Relaxed structures: P-3m1 SnS2(0001) on R-3c AlF3(0001)

7 cells of SnS2(0001) on 4 of AlF3(0001), with [41-50] along [1-210]; the film is strained by −1.1% and −1.1% in the plane and +1.1% along its normal. The learned potential PET-MAD placed the film on the substrate, for up to three pairs of terminations. DFT then relaxed up to 6 Å on each side of the interface, with the rest of the substrate held and the rest of the film rigid, and the same atoms of each slab alone.

The interface (36 Al, 108 F, 56 S and 28 Sn atoms), relaxed in r2SCAN+rVV10:
228
Lattice="-9.5902 0 0 4.7951 -8.3054 0 0 0 57.6" pbc="T T F"
F -2.363 -6.904 7.291
F -4.76 -2.751 7.291
F 2.723 -6.011 7.5
F 0.325 -1.858 7.5
F 1.335 -8.228 7.889
F -1.063 -4.075 7.889
Al 2.224 -7.052 8.676
Al -0.174 -2.899 8.676
Al -2.379 -6.89 8.902
Al -4.777 -2.737 8.902
F -3.902 -6.656 9.704
F -4.333 -4.217 9.693
F -6.3 -2.504 9.704
F -6.731 -0.065 9.693
F 2.954 -8.279 9.817
F 0.884 -6.622 9.787
F 0.557 -4.127 9.817
F -1.514 -2.469 9.787
F 3.282 -5.855 9.876
F -1.46 -5.789 9.85
F 0.885 -1.702 9.876
F -3.857 -1.637 9.85
Al -4.873 -5.567 10.83
Al -7.271 -1.414 10.83
Al 0.04 -5.494 10.855
Al -2.357 -1.341 10.855
F -3.378 -5.261 11.841
F -5.776 -1.108 11.841
F -5.273 -6.929 11.909
F -0.502 -6.91 11.872
F 1.463 -5.271 11.908
F -5.736 -4.387 11.876
F -0.949 -4.408 11.894
F -7.67 -2.777 11.909
F -2.899 -2.757 11.872
F -0.934 -1.119 11.908
F -3.347 -0.256 11.894
F -8.133 -0.234 11.876
Al -0.01 -8.302 12.919
Al -7.184 -4.154 12.942
Al -2.408 -4.149 12.919
Al -9.582 -0.001 12.942
F -1.441 -8.033 13.973
F 3.354 -8.033 13.973
F -3.839 -7.194 13.973
F 0.956 -7.194 13.973
F -1.913 -5.537 13.973
F 2.882 -5.537 13.973
F -3.839 -3.88 13.973
F 0.956 -3.88 13.973
F -6.236 -3.041 13.973
F -1.441 -3.041 13.973
F -4.311 -1.384 13.973
F 0.484 -1.384 13.973
Al -2.398 -6.921 15.013
Al 2.398 -6.921 15.013
Al -4.795 -2.768 15.013
Al 0 -2.768 15.013
F -0.957 -6.649 16.053
F 3.839 -6.649 16.053
F -3.354 -5.809 16.053
F 1.441 -5.809 16.053
F -5.28 -4.153 16.053
F -0.485 -4.153 16.053
F -3.354 -2.496 16.053
F 1.441 -2.496 16.053
F -5.752 -1.657 16.053
F -0.957 -1.657 16.053
F -7.677 0 16.053
F -2.882 0 16.053
Al -4.795 -5.537 17.093
Al 0 -5.537 17.093
Al -7.193 -1.384 17.093
Al -2.398 -1.384 17.093
F -4.311 -6.921 18.133
F 0.484 -6.921 18.133
F -6.236 -5.264 18.133
F -1.441 -5.264 18.133
F -3.839 -4.425 18.133
F 0.957 -4.425 18.133
F -6.708 -2.768 18.133
F -1.913 -2.768 18.133
F -8.634 -1.112 18.133
F -3.839 -1.112 18.133
F -6.236 -0.273 18.133
F -1.441 -0.273 18.133
Al -2.398 -4.153 19.173
Al 2.398 -4.153 19.173
Al -4.795 0 19.173
Al 0 0 19.173
F -3.354 -8.033 20.213
F 1.441 -8.033 20.213
F -0.957 -7.194 20.213
F 3.839 -7.194 20.213
F -2.882 -5.537 20.213
F 1.913 -5.537 20.213
F -5.752 -3.88 20.213
F -0.957 -3.88 20.213
F -3.354 -3.041 20.213
F 1.441 -3.041 20.213
F -5.28 -1.384 20.213
F -0.485 -1.384 20.213
Al -2.402 -6.915 21.245
Al -4.805 -2.767 21.247
Al 2.398 -6.94 21.271
Al 0.012 -2.761 21.263
F -1.924 -8.288 22.276
F -3.851 -6.667 22.308
F 0.941 -6.657 22.277
F -6.235 -5.808 22.321
F -1.471 -5.775 22.278
F -4.311 -4.16 22.271
F 0.509 -4.164 22.27
F -6.258 -2.53 22.297
F -1.436 -2.495 22.273
F -8.61 -1.658 22.348
F -3.865 -1.655 22.273
F -1.946 -0.016 22.357
Al -4.764 -5.511 23.328
Al -0.023 -5.548 23.306
Al -2.461 -1.494 23.369
Al -7.114 -1.345 23.361
F -0.506 -6.916 24.325
F 1.473 -5.269 24.311
F -2.904 -2.944 24.261
F -5.704 -1.08 24.312
F -5.353 -6.877 24.413
F -3.403 -5.279 24.416
F -5.705 -4.391 24.433
F -0.83 -4.363 24.357
F -0.955 -1.221 24.395
F -7.704 -2.696 24.477
F -3.331 -0.441 24.489
F -8.124 -0.241 24.456
Al 2.381 -4.162 25.244
Al -0.061 -0.013 25.221
Al 0.16 -8.061 25.539
Al -2.231 -4.288 25.474
F 1.243 -6.982 26.224
F -1.941 -5.703 26.313
F -2.019 -3.042 26.541
F -5.496 -0.53 26.703
F 4.575 -8.265 26.817
F -7.155 -4.103 26.848
S -3.534 -8.277 29.395
S -0.147 -7.078 29.374
S 3.298 -5.909 29.368
S -2.892 -4.724 29.376
S 0.537 -3.519 29.365
S -5.619 -2.355 29.378
S -2.2 -1.148 29.357
Sn 3.973 -7.881 30.842
Sn 1.227 -5.508 30.834
Sn -1.516 -3.128 30.831
Sn -4.249 -0.757 30.839
Sn -2.19 -6.692 30.871
Sn -4.933 -4.321 30.859
Sn -7.671 -1.949 30.863
S 1.917 -7.479 32.316
S -4.255 -6.3 32.333
S -0.824 -5.096 32.32
S -6.997 -3.934 32.324
S -3.558 -2.732 32.323
S -0.148 -1.551 32.32
S -6.291 -0.371 32.336
S 3.967 -7.879 35.44
S -2.198 -6.692 35.44
S 1.227 -5.506 35.44
S -4.938 -4.319 35.44
S -1.513 -3.133 35.44
S -7.678 -1.946 35.44
S -4.253 -0.76 35.44
Sn 1.911 -7.484 36.92
Sn -4.254 -6.298 36.92
Sn -0.829 -5.111 36.92
Sn -6.995 -3.925 36.92
Sn -3.569 -2.739 36.92
Sn -0.144 -1.552 36.92
Sn -6.309 -0.365 36.92
S -3.57 -8.277 38.397
S -0.144 -7.09 38.397
S 3.281 -5.904 38.397
S -2.885 -4.717 38.397
S 0.54 -3.531 38.397
S -5.625 -2.344 38.397
S -2.2 -1.158 38.397
S 3.967 -7.879 41.434
S -2.198 -6.692 41.434
S 1.227 -5.506 41.434
S -4.938 -4.319 41.434
S -1.513 -3.133 41.434
S -7.678 -1.946 41.434
S -4.253 -0.76 41.434
Sn 1.911 -7.484 42.914
Sn -4.254 -6.298 42.914
Sn -0.829 -5.111 42.914
Sn -6.995 -3.925 42.914
Sn -3.569 -2.739 42.914
Sn -0.144 -1.552 42.914
Sn -6.309 -0.365 42.914
S -3.57 -8.277 44.391
S -0.144 -7.09 44.391
S 3.281 -5.904 44.391
S -2.885 -4.717 44.391
S 0.54 -3.531 44.391
S -5.625 -2.344 44.391
S -2.2 -1.158 44.391
S 3.966 -7.879 47.412
S -2.199 -6.693 47.412
S 1.226 -5.506 47.412
S -4.939 -4.32 47.412
S -1.514 -3.133 47.412
S -7.679 -1.947 47.412
S -4.254 -0.76 47.412
Sn 1.911 -7.482 48.89
Sn -4.254 -6.296 48.89
Sn -0.829 -5.11 48.89
Sn -6.994 -3.923 48.89
Sn -3.569 -2.736 48.89
Sn -0.144 -1.55 48.89
Sn -6.309 -0.364 48.89
S -3.569 -8.275 50.367
S -0.144 -7.088 50.367
S 3.281 -5.902 50.367
S -2.884 -4.715 50.367
S 0.541 -3.529 50.367
S -5.624 -2.343 50.367
S -2.199 -1.156 50.367

The strained slab of P-3m1 SnS2(0001) alone (56 S and 28 Sn atoms), relaxed in r2SCAN+rVV10:
84
Lattice="-9.5902 0 0 4.7951 -8.3054 0 0 0 34.56" pbc="T T F"
S -3.577 -8.274 6.806
S -0.153 -7.089 6.806
S 3.273 -5.903 6.807
S -2.893 -4.716 6.806
S 0.532 -3.529 6.807
S -5.633 -2.342 6.808
S -2.208 -1.156 6.803
Sn 3.958 -7.88 8.283
Sn -2.207 -6.692 8.283
Sn 1.219 -5.506 8.283
Sn -4.946 -4.319 8.283
Sn -1.521 -3.132 8.283
Sn -7.687 -1.946 8.283
Sn -4.26 -0.76 8.283
S 1.903 -7.483 9.762
S -4.264 -6.297 9.761
S -0.835 -5.112 9.762
S -7.001 -3.925 9.762
S -3.577 -2.738 9.763
S -0.152 -1.552 9.763
S -6.316 -0.366 9.762
S 3.96 -7.876 12.83
S -2.205 -6.69 12.83
S 1.22 -5.503 12.83
S -4.945 -4.317 12.83
S -1.52 -3.13 12.83
S -7.686 -1.944 12.83
S -4.26 -0.757 12.83
Sn 1.903 -7.482 14.309
Sn -4.262 -6.295 14.309
Sn -0.837 -5.109 14.309
Sn -7.002 -3.922 14.309
Sn -3.577 -2.736 14.309
Sn -0.152 -1.55 14.309
Sn -6.317 -0.363 14.309
S -3.577 -8.274 15.787
S -0.152 -7.088 15.787
S 3.273 -5.901 15.787
S -2.892 -4.715 15.787
S 0.533 -3.528 15.787
S -5.632 -2.342 15.787
S -2.207 -1.155 15.787
S 3.96 -7.876 18.824
S -2.205 -6.69 18.824
S 1.22 -5.503 18.824
S -4.945 -4.317 18.824
S -1.52 -3.13 18.824
S -7.686 -1.944 18.824
S -4.26 -0.757 18.824
Sn 1.903 -7.482 20.303
Sn -4.262 -6.295 20.303
Sn -0.837 -5.109 20.303
Sn -7.002 -3.922 20.303
Sn -3.577 -2.736 20.303
Sn -0.152 -1.55 20.303
Sn -6.317 -0.363 20.303
S -3.577 -8.274 21.78
S -0.152 -7.088 21.78
S 3.273 -5.901 21.78
S -2.892 -4.715 21.78
S 0.533 -3.528 21.78
S -5.632 -2.342 21.78
S -2.207 -1.155 21.78
S 3.959 -7.877 24.802
S -2.206 -6.69 24.802
S 1.219 -5.504 24.802
S -4.946 -4.317 24.802
S -1.521 -3.131 24.802
S -7.686 -1.944 24.802
S -4.261 -0.758 24.802
Sn 1.903 -7.48 26.279
Sn -4.262 -6.293 26.279
Sn -0.837 -5.107 26.279
Sn -7.002 -3.921 26.279
Sn -3.577 -2.734 26.279
Sn -0.152 -1.548 26.279
Sn -6.317 -0.361 26.279
S -3.577 -8.273 27.757
S -0.151 -7.086 27.757
S 3.274 -5.899 27.757
S -2.892 -4.713 27.757
S 0.533 -3.526 27.757
S -5.632 -2.34 27.757
S -2.207 -1.153 27.757

The interface (36 Al, 108 F, 56 S and 28 Sn atoms), relaxed in r2SCAN+rVV10:
228
Lattice="-9.5902 0 0 4.7951 -8.3054 0 0 0 60.48" pbc="T T F"
F 2.425 -6.735 7.815
F 0.027 -2.582 7.815
Al 2.452 -6.866 9.44
Al 0.054 -2.714 9.44
F -4.001 -6.348 10.092
F -6.399 -2.195 10.092
F 3.098 -8.258 10.2
F 0.938 -6.662 10.208
F -6.295 -5.58 10.241
F -1.356 -5.573 10.163
F 0.7 -4.105 10.2
F -1.46 -2.51 10.208
F -8.692 -1.428 10.241
F -3.754 -1.42 10.163
Al -0.079 -5.516 11.238
Al -2.476 -1.363 11.238
Al -4.809 -5.612 11.342
Al -7.207 -1.459 11.342
F -5.352 -6.941 12.349
F -0.512 -6.894 12.313
F 1.435 -5.284 12.287
F -3.366 -5.192 12.275
F -5.726 -4.38 12.272
F -7.749 -2.789 12.349
F -2.909 -2.741 12.313
F -0.963 -1.131 12.287
F -5.763 -1.04 12.275
F -8.123 -0.228 12.272
F -0.906 -4.34 12.353
F -3.304 -0.188 12.353
Al 0.009 -8.269 13.345
Al -2.388 -4.117 13.345
Al 2.387 -4.186 13.353
Al -0.01 -0.033 13.353
F 3.354 -8.067 14.416
F -1.442 -8.03 14.397
F -3.843 -7.209 14.381
F 0.946 -7.163 14.413
F 2.913 -5.56 14.371
F -1.931 -5.532 14.378
F -3.839 -3.878 14.397
F 0.956 -3.914 14.416
F -6.241 -3.057 14.381
F -1.452 -3.01 14.413
F -4.329 -1.379 14.378
F 0.515 -1.407 14.371
Al -2.398 -6.921 15.44
Al 2.398 -6.921 15.44
Al -4.795 -2.768 15.44
Al 0 -2.768 15.44
F -0.957 -6.649 16.48
F 3.839 -6.649 16.48
F -3.354 -5.809 16.48
F 1.441 -5.809 16.48
F -5.28 -4.153 16.48
F -0.485 -4.153 16.48
F -3.354 -2.496 16.48
F 1.441 -2.496 16.48
F -5.752 -1.657 16.48
F -0.957 -1.657 16.48
F -7.677 0 16.48
F -2.882 0 16.48
Al -4.795 -5.537 17.52
Al 0 -5.537 17.52
Al -7.193 -1.384 17.52
Al -2.398 -1.384 17.52
F -4.311 -6.921 18.56
F 0.484 -6.921 18.56
F -6.236 -5.264 18.56
F -1.441 -5.264 18.56
F -3.839 -4.425 18.56
F 0.957 -4.425 18.56
F -6.708 -2.768 18.56
F -1.913 -2.768 18.56
F -8.634 -1.112 18.56
F -3.839 -1.112 18.56
F -6.236 -0.273 18.56
F -1.441 -0.273 18.56
Al -2.398 -4.153 19.6
Al 2.398 -4.153 19.6
Al -4.795 0 19.6
Al 0 0 19.6
F -3.354 -8.033 20.64
F 1.441 -8.033 20.64
F -0.957 -7.194 20.64
F 3.839 -7.194 20.64
F -2.882 -5.537 20.64
F 1.913 -5.537 20.64
F -5.752 -3.88 20.64
F -0.957 -3.88 20.64
F -3.354 -3.041 20.64
F 1.441 -3.041 20.64
F -5.28 -1.384 20.64
F -0.485 -1.384 20.64
Al -2.398 -6.921 21.68
Al 2.398 -6.921 21.68
Al -4.795 -2.768 21.68
Al 0 -2.768 21.68
F -1.919 -8.301 22.722
F 0.952 -6.687 22.728
F -3.83 -6.625 22.74
F -1.428 -5.806 22.724
F 3.341 -5.787 22.699
F 0.513 -4.168 22.697
F -4.316 -4.15 22.723
F -6.232 -2.473 22.733
F -1.44 -2.532 22.74
F -3.821 -1.665 22.737
F 0.939 -1.628 22.694
F -1.89 -0.018 22.701
Al -4.825 -5.525 23.773
Al 0.032 -5.547 23.752
Al -7.231 -1.373 23.767
Al -2.362 -1.394 23.765
F -5.375 -6.923 24.749
F -7.778 -2.782 24.729
F -0.546 -6.924 24.821
F 1.471 -5.279 24.793
F -3.407 -5.21 24.841
F -5.756 -4.386 24.802
F -0.9 -4.376 24.754
F -5.814 -1.066 24.836
F -0.935 -1.12 24.823
F -8.162 -0.239 24.803
F -3.307 -0.225 24.759
F -2.914 -2.764 24.862
Al -2.306 -4.181 25.785
Al -4.727 -0.018 25.767
Al -4.782 -8.223 25.872
Al -7.179 -4.079 25.855
F 0.785 -7.003 26.836
F 0.79 -4.059 26.824
F 3.191 -8.184 26.881
F -4.109 -7.13 26.934
F 2.9 -5.517 26.912
F -6.536 -2.973 26.928
F -1.58 -2.88 26.896
F 0.504 -1.362 26.914
F -2.06 -5.26 27.014
F -4.479 -1.07 27.02
Al 2.304 -6.938 27.649
Al -0.026 -2.806 27.651
F 2.19 -6.955 29.259
F 0.051 -2.869 29.263
S 1.127 -4.881 31.747
S 3.882 -7.261 31.777
S -2.304 -6.059 31.76
S -5.041 -3.694 31.754
S -1.641 -2.497 31.772
S -7.777 -1.31 31.75
S -4.353 -0.134 31.761
Sn -3.668 -7.647 33.249
Sn -0.248 -6.458 33.227
Sn -6.41 -5.273 33.231
Sn -2.991 -4.087 33.248
Sn 0.439 -2.9 33.214
Sn -5.726 -1.713 33.231
Sn -2.303 -0.529 33.255
S -1.613 -8.039 34.715
S 1.806 -6.85 34.713
S -4.359 -5.666 34.723
S -0.925 -4.48 34.706
S -7.101 -3.296 34.702
S -3.682 -2.111 34.723
S -0.24 -0.936 34.718
S 3.868 -7.252 37.777
S -2.298 -6.066 37.777
S 1.128 -4.879 37.777
S -5.038 -3.693 37.777
S -1.613 -2.506 37.777
S -7.778 -1.32 37.777
S -4.353 -0.133 37.777
Sn -3.669 -7.647 39.256
Sn -0.244 -6.46 39.256
Sn -6.409 -5.274 39.256
Sn -2.984 -4.088 39.256
Sn 0.441 -2.901 39.256
Sn -5.724 -1.714 39.256
Sn -2.299 -0.528 39.256
S -1.615 -8.043 40.733
S 1.81 -6.856 40.733
S -4.355 -5.67 40.733
S -0.93 -4.483 40.733
S -7.095 -3.297 40.733
S -3.67 -2.11 40.733
S -0.245 -0.924 40.733
S 3.868 -7.252 43.77
S -2.298 -6.066 43.77
S 1.128 -4.879 43.77
S -5.038 -3.693 43.77
S -1.613 -2.506 43.77
S -7.778 -1.32 43.77
S -4.353 -0.133 43.77
Sn -3.669 -7.647 45.25
Sn -0.244 -6.46 45.25
Sn -6.409 -5.274 45.25
Sn -2.984 -4.088 45.25
Sn 0.441 -2.901 45.25
Sn -5.724 -1.714 45.25
Sn -2.299 -0.528 45.25
S -1.615 -8.043 46.727
S 1.81 -6.856 46.727
S -4.355 -5.67 46.727
S -0.93 -4.483 46.727
S -7.095 -3.297 46.727
S -3.67 -2.11 46.727
S -0.245 -0.924 46.727
S 3.867 -7.252 49.748
S -2.298 -6.065 49.748
S 1.127 -4.879 49.748
S -5.038 -3.692 49.748
S -1.613 -2.506 49.748
S -7.779 -1.319 49.748
S -4.353 -0.133 49.748
Sn -3.667 -7.646 51.226
Sn -0.242 -6.46 51.226
Sn -6.408 -5.273 51.226
Sn -2.982 -4.087 51.226
Sn 0.443 -2.9 51.226
Sn -5.723 -1.714 51.226
Sn -2.297 -0.527 51.226
S -1.614 -8.042 52.704
S 1.811 -6.856 52.704
S -4.354 -5.67 52.704
S -0.929 -4.483 52.704
S -7.094 -3.296 52.704
S -3.669 -2.11 52.704
S -0.244 -0.923 52.704
